Relaxed surfaces of Na3NiAu2Bi3 (P-62m)

Miller indices refer to the conventional cell with roughly a = 7.7 Å, c = 4.1 Å. A slab's termination, or an adsorbate's site, needn't be the most stable one. Unless it was free, the lattice is the bulk crystal's, which may come from another functional.

A (11-21) slab (8 Au, 12 Bi, 12 Na and 4 Ni atoms), relaxed in r2SCAN with the first 18 atoms held:
36
Lattice="8.7215 0 0 -1.6073 8.5721 0 0 0 24.5715" pbc="T T F"
Au 6.196 0.46 10.193
Au -0.69 6.175 10.193
Na 6.441 3.534 10.466
Na 2.286 6.982 10.466
Bi 3.608 1.738 10.885
Bi 1.043 3.867 10.885
Na 0.451 0.543 11.041
Ni 3.671 4.424 11.585
Bi 5.444 6.56 11.595
Au 8.032 2.672 12.977
Au 1.146 8.387 12.977
Na 5.729 0.622 13.249
Na -0.445 5.746 13.249
Bi 5.444 3.95 13.668
Bi 2.879 6.079 13.668
Na 2.286 2.755 13.825
Bi 0.165 0.199 14.378
Ni 5.507 6.635 14.369
Na 4.513 1.161 7.595
Na 0.309 4.65 7.595
Au 6.117 3.712 7.666
Au 2.522 6.696 7.666
Bi 7.955 1.582 8.07
Na 5.653 6.811 8.122
Bi 0.089 8.11 8.07
Bi 3.523 4.245 8.688
Ni 1.702 2.051 9.034
Au 3.774 1.056 15.874
Au 0.343 3.904 15.874
Na 6.687 2.15 16.42
Na 0.881 6.969 16.42
Bi 6.778 5.446 16.477
Bi 4.103 7.665 16.477
Na 3.491 4.206 16.56
Ni 6.657 8.022 16.61
Bi 1.251 1.507 17.113

A (11-21) slab (8 Au, 12 Bi, 12 Na and 4 Ni atoms), relaxed in r2SCAN with the first 18 atoms held:
36
Lattice="8.7215 0 0 -1.6073 8.5721 0 0 0 24.5715" pbc="T T F"
Na 4.513 1.161 6.345
Na 0.309 4.65 6.345
Au 6.117 3.712 6.416
Au 2.522 6.696 6.416
Bi 7.955 1.582 6.82
Bi 0.089 8.11 6.82
Na 5.653 6.811 6.872
Bi 3.523 4.245 7.438
Ni 1.702 2.051 7.784
Au 6.196 0.46 8.943
Au -0.69 6.175 8.943
Na 6.441 3.534 9.216
Na 2.286 6.982 9.216
Bi 3.608 1.738 9.635
Bi 1.043 3.867 9.635
Na 0.451 0.543 9.791
Ni 3.671 4.424 10.335
Bi 5.444 6.56 10.345
Au 7.93 2.655 11.854
Au 1.148 8.283 11.854
Na 5.614 0.572 12.034
Na -0.473 5.623 12.034
Na 2.22 2.675 12.498
Bi 5.401 3.883 12.455
Bi 2.821 6.024 12.455
Bi 0.06 0.073 12.732
Ni 5.435 6.549 13.094
Au 3.728 0.97 14.526
Au 0.266 3.843 14.526
Ni 6.64 8.001 15.043
Na 6.647 2.077 15.099
Na 0.816 6.916 15.099
Bi 6.714 5.403 15.205
Bi 4.073 7.595 15.205
Na 3.405 4.102 15.304
Bi 1.162 1.401 15.667

A (11-21) slab (8 Au, 12 Bi, 12 Na and 4 Ni atoms), relaxed in r2SCAN with the first 18 atoms held:
36
Lattice="8.7215 0 0 -1.6073 8.5721 0 0 0 24.5715" pbc="T T F"
Bi 1.251 1.507 6.209
Ni 6.657 8.022 6.712
Na 3.491 4.206 6.762
Bi 6.778 5.446 6.844
Bi 4.103 7.665 6.844
Na 6.687 2.15 6.901
Na 0.881 6.969 6.901
Au 3.774 1.056 7.447
Au 0.343 3.904 7.447
Bi 0.165 0.199 8.943
Ni 5.507 6.635 8.953
Na 2.286 2.755 9.497
Bi 5.444 3.95 9.653
Bi 2.879 6.079 9.653
Na 5.729 0.622 10.072
Na -0.445 5.746 10.072
Au 8.032 2.672 10.345
Au 1.146 8.387 10.345
Bi 5.48 6.603 11.737
Ni 3.743 4.51 11.843
Na 0.457 0.55 12.228
Bi 3.673 1.765 12.375
Bi 1.058 3.935 12.375
Na 6.527 3.602 12.759
Na 2.338 7.079 12.759
Au 6.286 0.594 13.214
Au -0.574 6.287 13.214
Ni 1.759 2.119 14.216
Bi 3.568 4.299 14.595
Na 5.719 6.891 15.189
Bi 8.038 1.679 15.257
Bi 0.169 8.21 15.257
Au 6.177 3.796 15.565
Au 2.593 6.771 15.565
Na 4.573 1.251 15.706
Na 0.387 4.725 15.706

A (11-21) slab with H added as an adsorbate (8 Au, 12 Bi, 1 H, 12 Na and 4 Ni atoms), relaxed in r2SCAN with the first 18 atoms held:
37
Lattice="8.7215 0 0 -1.6073 8.5721 0 0 0 24.5715" pbc="T T F"
Na 4.513 1.161 6.345
Na 0.309 4.65 6.345
Au 6.117 3.712 6.416
Au 2.522 6.696 6.416
Bi 7.955 1.582 6.82
Bi 0.089 8.11 6.82
Na 5.653 6.811 6.872
Bi 3.523 4.245 7.438
Ni 1.702 2.051 7.784
Au 6.196 0.46 8.943
Au -0.69 6.175 8.943
Na 6.441 3.534 9.216
Na 2.286 6.982 9.216
Bi 3.608 1.738 9.635
Bi 1.043 3.867 9.635
Na 0.451 0.543 9.791
Ni 3.671 4.424 10.335
Bi 5.444 6.56 10.345
Au 7.915 2.626 11.846
Au 1.125 8.239 11.837
Na 5.616 0.537 11.999
Na -0.511 5.589 12.003
Bi 2.782 5.959 12.422
Na 2.193 2.647 12.462
Bi 5.387 3.834 12.499
Bi 0.049 0.045 12.761
Ni 5.442 6.529 13.094
Au 3.745 0.96 14.433
Au 0.203 3.79 14.506
Na 0.725 6.898 15.025
Bi 3.962 7.482 15.102
Ni 6.471 8.011 15.117
Na 6.609 1.992 15.197
Bi 6.676 5.332 15.175
Na 3.382 4.059 15.275
Bi 1.205 1.386 15.571
H 5.984 8.553 16.416

A (11-21) slab with CO added as an adsorbate (8 Au, 12 Bi, 1 C, 12 Na, 4 Ni and 1 O atoms), relaxed in r2SCAN with the first 18 atoms held:
38
Lattice="8.7215 0 0 -1.6073 8.5721 0 0 0 24.5715" pbc="T T F"
Na 4.513 1.161 6.345
Na 0.309 4.65 6.345
Au 6.117 3.712 6.416
Au 2.522 6.696 6.416
Bi 7.955 1.582 6.82
Bi 0.089 8.11 6.82
Na 5.653 6.811 6.872
Bi 3.523 4.245 7.438
Ni 1.702 2.051 7.784
Au 6.196 0.46 8.943
Au -0.69 6.175 8.943
Na 6.441 3.534 9.216
Na 2.286 6.982 9.216
Bi 3.608 1.738 9.635
Bi 1.043 3.867 9.635
Na 0.451 0.543 9.791
Ni 3.671 4.424 10.335
Bi 5.444 6.56 10.345
Au 7.927 2.634 11.832
Au 1.128 8.277 11.832
Na 5.628 0.513 11.957
Na -0.533 5.626 11.957
Na 2.203 2.655 12.421
Bi 5.359 3.797 12.442
Bi 2.745 5.967 12.442
Bi 0.049 0.059 12.834
Ni 5.428 6.54 13.131
Au 3.778 1.011 14.376
Au 0.297 3.9 14.376
Na 6.686 1.968 15.037
Na 0.702 6.934 15.037
Bi 6.649 5.216 15.084
Bi 3.901 7.496 15.084
Na 3.415 4.115 15.264
Ni 6.529 7.867 15.269
Bi 1.259 1.517 15.486
C 6.561 7.906 16.996
O 6.569 7.915 18.149

A (11-21) slab with CO added as an adsorbate (8 Au, 12 Bi, 1 C, 12 Na, 4 Ni and 1 O atoms), relaxed in r2SCAN with the first 18 atoms held:
38
Lattice="8.7215 0 0 -1.6073 8.5721 0 0 0 24.5715" pbc="T T F"
Bi 1.251 1.507 6.209
Ni 6.657 8.022 6.712
Na 3.491 4.206 6.762
Bi 6.778 5.446 6.844
Bi 4.103 7.665 6.844
Na 6.687 2.15 6.901
Na 0.881 6.969 6.901
Au 3.774 1.056 7.447
Au 0.343 3.904 7.447
Bi 0.165 0.199 8.943
Ni 5.507 6.635 8.953
Na 2.286 2.755 9.497
Bi 5.444 3.95 9.653
Bi 2.879 6.079 9.653
Na 5.729 0.622 10.072
Na -0.445 5.746 10.072
Au 8.032 2.672 10.345
Au 1.146 8.387 10.345
Ni 3.753 4.522 11.752
Bi 5.491 6.617 11.77
Na 0.493 0.593 12.295
Bi 3.641 1.772 12.443
Bi 1.072 3.905 12.442
Na 6.547 3.553 12.699
Na 2.285 7.088 12.698
Au 6.256 0.565 13.216
Au -0.598 6.253 13.214
Bi 3.746 4.513 14.427
Ni 1.921 2.315 14.67
Bi 7.978 1.682 15.233
Bi 0.186 8.152 15.231
Na 5.798 6.979 15.295
Au 6.281 3.89 15.484
Au 2.669 6.891 15.483
Na 4.637 1.328 15.761
Na 0.448 4.804 15.757
C 2.158 2.602 16.356
O 2.303 2.772 17.499

A (10-10) slab (4 Au, 6 Bi, 6 Na and 2 Ni atoms), relaxed in r2SCAN:
18
Lattice="4.0011 0 0 0 7.7495 0 0 0 26.9306" pbc="T T F"
Na 0 5.645 7.463
Au 2.001 0.116 8.2
Bi 2.001 2.972 8.304
Ni 0 3.795 10.029
Bi 2.001 5.701 10.116
Na 0 0.747 10.221
Bi 2.001 2.854 11.692
Au 2.001 7.674 12.414
Na 0 5.369 12.823
Na 0 1.495 14.107
Au 2.001 3.799 14.516
Bi 2.001 6.728 15.239
Na 0 4.622 16.709
Bi 2.001 1.826 16.815
Ni 0 7.669 16.901
Bi 2.001 6.847 18.626
Au 2.001 3.991 18.731
Na 0 1.771 19.468

A (10-10) slab with H added as an adsorbate (8 Au, 12 Bi, 1 H, 12 Na and 4 Ni atoms), relaxed in r2SCAN with the first 18 atoms held:
37
Lattice="-8.0022 0 0 -4.0011 -7.7495 0 0 0 26.9306" pbc="T T F"
Na -8.002 -2.104 6.213
Na -4.001 -2.104 6.213
Au -10.003 -7.633 6.95
Au -6.002 -7.633 6.95
Bi -10.003 -4.777 7.054
Bi -6.002 -4.777 7.054
Ni -8.002 -3.955 8.779
Ni -4.001 -3.955 8.779
Bi -6.002 -2.049 8.866
Bi -2.001 -2.049 8.866
Na -8.002 -7.002 8.971
Na -4.001 -7.002 8.971
Bi -10.003 -4.896 10.442
Bi -6.002 -4.896 10.442
Au -6.002 -0.075 11.164
Au -2.001 -0.075 11.164
Na -8.002 -2.38 11.573
Na -4.001 -2.38 11.573
Na -8.004 -6.282 12.843
Na -3.999 -6.282 12.843
Au -10.003 -4.024 13.311
Au -6.002 -3.986 13.253
Bi -6.002 -1.076 13.985
Bi -2.001 -1.038 14.036
Bi -6.002 -5.951 15.48
Bi -10.003 -5.914 15.548
Na -7.895 -3.179 15.551
Na -4.108 -3.179 15.551
Ni -7.99 -0.085 15.637
Ni -4.013 -0.085 15.637
Bi -6.002 -0.998 17.35
Bi -2.001 -0.94 17.322
Au -2.001 -3.776 17.432
Au -6.002 -3.677 17.993
Na -7.963 -6.029 18.226
Na -4.04 -6.029 18.226
H -6.002 -5.04 18.968

A (10-10) slab with H added as an adsorbate (8 Au, 12 Bi, 1 H, 12 Na and 4 Ni atoms), relaxed in r2SCAN with the first 18 atoms held:
37
Lattice="-8.0022 0 0 -4.0011 -7.7495 0 0 0 26.9306" pbc="T T F"
Na -8.002 -2.104 6.213
Na -4.001 -2.104 6.213
Au -10.003 -7.633 6.95
Au -6.002 -7.633 6.95
Bi -10.003 -4.777 7.054
Bi -6.002 -4.777 7.054
Ni -8.002 -3.955 8.779
Ni -4.001 -3.955 8.779
Bi -6.002 -2.049 8.866
Bi -2.001 -2.049 8.866
Na -8.002 -7.002 8.971
Na -4.001 -7.002 8.971
Bi -10.003 -4.896 10.442
Bi -6.002 -4.896 10.442
Au -6.002 -0.075 11.164
Au -2.001 -0.075 11.164
Na -8.002 -2.38 11.573
Na -4.001 -2.38 11.573
Na -8.008 -6.248 12.874
Na -3.995 -6.248 12.874
Au -10.003 -3.925 13.229
Au -6.002 -3.912 13.286
Bi -6.002 -1.078 14.041
Bi -2.001 -1.038 13.981
Bi -10.003 -5.806 15.523
Na -8.066 -3.165 15.537
Na -3.938 -3.165 15.537
Bi -6.002 -5.954 15.617
Ni -7.98 -0.042 15.63
Ni -4.024 -0.042 15.63
Bi -2.001 -1.013 17.229
Bi -6.002 -0.908 17.316
Au -6.002 -3.766 17.476
Au -10.003 -4.171 17.815
Na -7.962 -6.146 18.298
Na -4.041 -6.146 18.298
H -2.001 -3.734 19.379

A (10-10) slab (8 Au, 12 Bi, 12 Na and 4 Ni atoms), relaxed in r2SCAN with the first 18 atoms held:
36
Lattice="-8.0022 0 0 -4.0011 -7.7495 0 0 0 26.9306" pbc="T T F"
Na -8.002 -2.104 6.213
Na -4.001 -2.104 6.213
Au -10.003 -7.633 6.95
Au -6.002 -7.633 6.95
Bi -10.003 -4.777 7.054
Bi -6.002 -4.777 7.054
Ni -8.002 -3.955 8.779
Ni -4.001 -3.955 8.779
Bi -6.002 -2.049 8.866
Bi -2.001 -2.049 8.866
Na -8.002 -7.002 8.971
Na -4.001 -7.002 8.971
Bi -10.003 -4.896 10.442
Bi -6.002 -4.896 10.442
Au -6.002 -0.075 11.164
Au -2.001 -0.075 11.164
Na -8.002 -2.38 11.573
Na -4.001 -2.38 11.573
Na -8.002 -6.255 12.855
Na -4.001 -6.255 12.855
Au -10.003 -3.946 13.256
Au -6.002 -3.947 13.256
Bi -6.002 -1.019 13.983
Bi -2.001 -1.018 13.984
Na -8.002 -3.117 15.437
Na -4.001 -3.117 15.437
Bi -10.003 -5.907 15.554
Bi -6.002 -5.91 15.554
Ni -8.003 -0.07 15.649
Ni -4.001 -0.07 15.649
Bi -6.002 -0.881 17.367
Bi -2.001 -0.88 17.373
Au -6.002 -3.734 17.455
Au -2.001 -3.733 17.454
Na -8.002 -5.959 18.188
Na -4.001 -5.959 18.188

A (10-10) slab with CO added as an adsorbate (8 Au, 12 Bi, 1 C, 12 Na, 4 Ni and 1 O atoms), relaxed in r2SCAN with the first 18 atoms held:
38
Lattice="-8.0022 0 0 -4.0011 -7.7495 0 0 0 26.9306" pbc="T T F"
Na -8.002 -2.104 6.213
Na -4.001 -2.104 6.213
Au -10.003 -7.633 6.95
Au -6.002 -7.633 6.95
Bi -10.003 -4.777 7.054
Bi -6.002 -4.777 7.054
Ni -8.002 -3.955 8.779
Ni -4.001 -3.955 8.779
Bi -6.002 -2.049 8.866
Bi -2.001 -2.049 8.866
Na -8.002 -7.002 8.971
Na -4.001 -7.002 8.971
Bi -10.003 -4.896 10.442
Bi -6.002 -4.896 10.442
Au -6.002 -0.075 11.164
Au -2.001 -0.075 11.164
Na -8.002 -2.38 11.573
Na -4.001 -2.38 11.573
Na -4.001 -6.29 12.87
Na -8.002 -6.228 12.873
Au -5.927 -3.979 13.275
Au -2.075 -3.979 13.275
Bi -5.977 -1.062 13.999
Bi -2.025 -1.062 13.999
Na -8.002 -3.181 15.328
Bi -9.999 -5.907 15.59
Bi -6.006 -5.907 15.59
Ni -4.001 -0.084 15.588
Ni -8.002 -0.037 15.592
Na -4.001 -3.214 15.734
Bi -6.059 -1.032 17.236
Bi -1.943 -1.032 17.236
Au -9.61 -3.93 17.704
Au -6.395 -3.93 17.704
Na -4.001 -5.91 18.2
Na -8.002 -6.474 18.312
C -8.002 -3.792 19.168
O -8.002 -3.492 20.298
